Relaxed surfaces of CoSe2 (Pnnm)

Miller indices refer to the conventional cell with roughly a = 4.9 Å, b = 5.9 Å, c = 3.7 Å. A slab's termination, or an adsorbate's site, needn't be the most stable one. Unless it was free, the lattice is the bulk crystal's, which may come from another functional.

A (120) slab (20 Co and 40 Se atoms, net moment 12 μB), relaxed in r2SCAN:
60
Lattice="7.3189 0 0 0 11.3549 0 0 0 26.5885" pbc="T T F"
Se 1.83 9.618 7.824
Se 1.83 6.667 8.117
Se 5.489 6.687 8.129
Se 0.049 3.939 8.195
Se 3.61 3.939 8.195
Se 5.489 9.738 8.309
Se 3.717 1.502 8.383
Se 7.261 1.502 8.383
Co 0.004 8.184 8.454
Co 3.656 8.184 8.454
Co 1.83 0.341 8.777
Co 1.83 4.729 9.609
Co 5.489 4.716 9.576
Se 5.489 10.816 10.578
Se 0.011 8.049 10.699
Se 3.649 8.049 10.699
Co 3.671 1.154 10.794
Co 7.307 1.154 10.794
Se 1.83 10.914 10.817
Se 5.489 2.735 10.895
Se 1.83 2.769 10.921
Se -0.001 5.533 10.911
Se 3.66 5.533 10.911
Co 1.83 8.846 12.049
Co 5.489 8.864 12.048
Se 3.667 0.85 13.183
Se 7.311 0.85 13.183
Se 1.83 3.688 13.21
Se 5.489 3.674 13.19
Co 0 5.276 13.294
Co 3.659 5.276 13.294
Se 1.83 6.877 13.399
Se 5.489 6.864 13.378
Se 0.008 9.701 13.405
Se 3.652 9.701 13.405
Co 1.83 1.688 14.54
Co 5.489 1.706 14.54
Se 0.001 5.019 15.677
Se 3.659 5.019 15.677
Se 1.83 7.816 15.694
Se 5.489 7.783 15.667
Co 0.012 9.397 15.795
Co 3.648 9.397 15.795
Se 5.489 10.992 15.771
Se 3.67 2.503 15.889
Se 7.308 2.503 15.889
Se 1.83 11.091 16.011
Co 1.83 5.836 17.013
Co 5.489 5.823 16.98
Co 5.489 10.211 17.812
Co 3.663 2.367 18.134
Co 7.315 2.367 18.134
Se 0.057 9.05 18.205
Se 3.602 9.05 18.205
Se 1.83 0.814 18.279
Se 3.708 6.613 18.393
Se 7.27 6.613 18.393
Se 1.83 3.864 18.459
Se 5.489 3.885 18.472
Se 5.489 0.934 18.764

A (120) slab (10 Co and 20 Se atoms, net moment 7.8 μB), relaxed in r2SCAN with the first 11 atoms held:
30
Lattice="3.6594 0 0 0 11.3549 0 0 0 26.8132" pbc="T T F"
Se 0 8.03 12.037
Se 1.83 10.868 12.038
Co 0 1.118 12.15
Se 1.83 2.723 12.261
Se 0 5.561 12.262
Co 1.83 8.875 13.407
Se 0 0.833 14.551
Se 1.83 3.671 14.552
Co 0 5.276 14.663
Se 1.83 6.881 14.775
Se 0 9.719 14.776
Se 1.83 2.567 7.012
Se 1.83 5.603 7.169
Se 0 11.098 7.198
Co 0 4.057 7.372
Co 1.83 0.636 8.476
Se 1.83 6.723 9.384
Se 0 3.901 9.611
Se 1.83 9.932 9.644
Co 0 8.345 9.653
Se 0 1.399 9.784
Co 1.83 4.719 10.922
Co 1.83 1.663 15.891
Se 0 4.907 17.043
Co 0 9.489 17.032
Se 1.83 7.933 17.159
Se 0 2.433 17.288
Se 1.83 11.027 17.392
Co 1.83 5.823 18.407
Se 0 5.997 19.813

A (101) slab (8 Co and 16 Se atoms, net moment 8 μB), relaxed in r2SCAN:
24
Lattice="5.8748 0 0 0 6.0825 0 0 0 23.9906" pbc="T T F"
Se 5.122 0.004 6.955
Se 3.69 3.045 6.955
Co 5.809 2.19 7.688
Co 3.004 5.231 7.688
Se 2.198 1.433 8.085
Se 0.739 4.475 8.085
Se 5.13 2.168 9.963
Se 3.682 5.209 9.963
Co 2.935 1.365 10.524
Co 0.002 4.406 10.524
Se 0.74 0.57 11.116
Se 2.197 3.611 11.116
Se 3.678 1.315 12.874
Se 5.134 4.356 12.874
Co 5.873 0.52 13.467
Co 2.94 3.561 13.467
Se 0.744 2.758 14.028
Se 2.193 5.799 14.028
Se 5.135 0.451 15.906
Se 3.677 3.492 15.906
Co 0.066 2.736 16.303
Co 2.871 5.777 16.303
Se 2.184 1.88 17.036
Se 0.753 4.922 17.036

A (010) slab (4 Co and 8 Se atoms, net moment 4 μB), relaxed in r2SCAN:
12
Lattice="3.6594 0 0 0 4.8585 0 0 0 24.3021" pbc="T T F"
Se 0 1.086 6.955
Co 1.83 2.389 7.824
Se 0 3.88 8.356
Se 1.83 1.4 9.97
Co 0 4.842 10.668
Se 1.83 3.407 11.412
Se 0 0.977 12.89
Co 1.83 2.413 13.635
Se 0 3.83 14.332
Se 1.83 1.451 15.946
Co 0 4.818 16.478
Se 1.83 3.516 17.347

A (110) slab (6 Co and 12 Se atoms, net moment 4.3 μB), relaxed in r2SCAN with the first 6 atoms held:
18
Lattice="3.6594 0 0 0 7.6236 0 0 0 24.3154" pbc="T T F"
Se 0 2.726 10.754
Se 0 5.132 11.356
Se 1.83 0.187 12.293
Co 0 1.665 12.927
Co 1.83 5.477 12.927
Se 1.83 3.144 13.561
Se 0 7.303 7.202
Se 0 2.002 7.677
Se 1.83 4.733 8.462
Co 1.83 2.383 9.257
Co 0 6.192 9.283
Se 1.83 0.016 9.833
Se 0 5.79 14.442
Se 0 0.616 15.058
Se 1.83 3.261 16.219
Co 1.83 0.812 16.447
Co 0 4.821 16.555
Se 1.83 6.213 17.351
